Relaxed crystal structures

Mg3BN3 (P63/m), relaxed in r2SCAN:
{"group": "P6_3/m", "cell": {"a": 6.036, "c": 4.473}, "sites": [["Mg", "6h", 0.3537, 0.276, 0.25], ["B", "2c", "1/3", "2/3", 0.25], ["N", "6h", 0.0981, 0.4067, 0.25]]}

Mg3BN3 (Cmcm), relaxed in r2SCAN:
{"group": "Cmcm", "cell": {"a": 7.357, "b": 9.029, "c": 4.232}, "sites": [["Mg", "8g", 0.2781, 0.1142, 0.25], ["Mg", "4c", 0, 0.8983, 0.25], ["B", "4c", 0, 0.2953, 0.25], ["N", "8g", 0.1809, 0.3691, 0.25], ["N", "4c", 0, 0.1263, 0.25]]}

B3CN3 (R3m), relaxed in r2SCAN:
{"group": "R3m", "cell": {"a": 2.547, "c": 43.844}, "sites": [["B", "3a", 0, 0, 0], ["C", "3a", 0, 0, 0.0376], ["C", "3a", 0, 0, 0.7153], ["N", "3a", 0, 0, 0.7507], ["B", "3a", 0, 0, 0.4292], ["N", "3a", 0, 0, 0.4647], ["B", "3a", 0, 0, 0.1435], ["N", "3a", 0, 0, 0.1788], ["B", "3a", 0, 0, 0.8576], ["N", "3a", 0, 0, 0.893], ["B", "3a", 0, 0, 0.5718], ["N", "3a", 0, 0, 0.6071], ["B", "3a", 0, 0, 0.2859], ["N", "3a", 0, 0, 0.3213]]}

Mg3AlN3 (R3m), relaxed in r2SCAN:
{"group": "R3m", "cell": {"a": 3.36, "c": 25.327}, "sites": [["N", "3a", 0, 0, 0], ["Mg", "3a", 0, 0, 0.2939], ["Mg", "3a", 0, 0, 0.7044], ["N", "3a", 0, 0, 0.212], ["N", "3a", 0, 0, 0.786], ["Mg", "3a", 0, 0, 0.1214], ["Al", "3a", 0, 0, 0.8615]]}
